Relaxed crystal structures

Cs2SrI4 (I4/mmm), relaxed in r2SCAN+rVV10:
{"group": "I4/mmm", "cell": {"a": 6.295, "c": 19.19}, "sites": [["Cs", "4e", 0, 0, 0.3628], ["Sr", "2a", 0, 0, 0], ["I", "4c", 0, 0.5, 0], ["I", "4e", 0, 0, 0.1681]]}

Rb2SrBr4 (I4/mmm), relaxed in r2SCAN+rVV10:
{"group": "I4/mmm", "cell": {"a": 5.839, "c": 17.316}, "sites": [["Rb", "4e", 0, 0, 0.3623], ["Sr", "2a", 0, 0, 0], ["Br", "4c", 0, 0.5, 0], ["Br", "4e", 0, 0, 0.1718]]}

Sr2MgO2Cl2 (C2/m), relaxed in r2SCAN+rVV10:
{"group": "C2/m", "cell": {"a": 11.924, "b": 3.875, "c": 7.062, "beta": 121.79}, "sites": [["Mg", "2a", 0, 0, 0], ["O", "4i", 0.176, 0, 0.0719], ["Sr", "4i", 0.8025, 0, 0.248], ["Cl", "4i", 0.5633, 0, 0.329]]}

Sr2MgO2Cl2 (P21/m), relaxed in r2SCAN+rVV10:
{"group": "P2_1/m", "cell": {"a": 8.074, "b": 4.121, "c": 8.005, "beta": 91.69}, "sites": [["Mg", "2e", 0.8981, 0.25, 0.9349], ["O", "2e", 0.1068, 0.25, 0.0653], ["O", "2e", 0.6497, 0.25, 0.9063], ["Sr", "2e", 0.3495, 0.25, 0.8884], ["Sr", "2e", 0.2537, 0.25, 0.3325], ["Cl", "2e", 1.017, 0.25, 0.6577], ["Cl", "2e", 0.6275, 0.25, 0.3861]]}
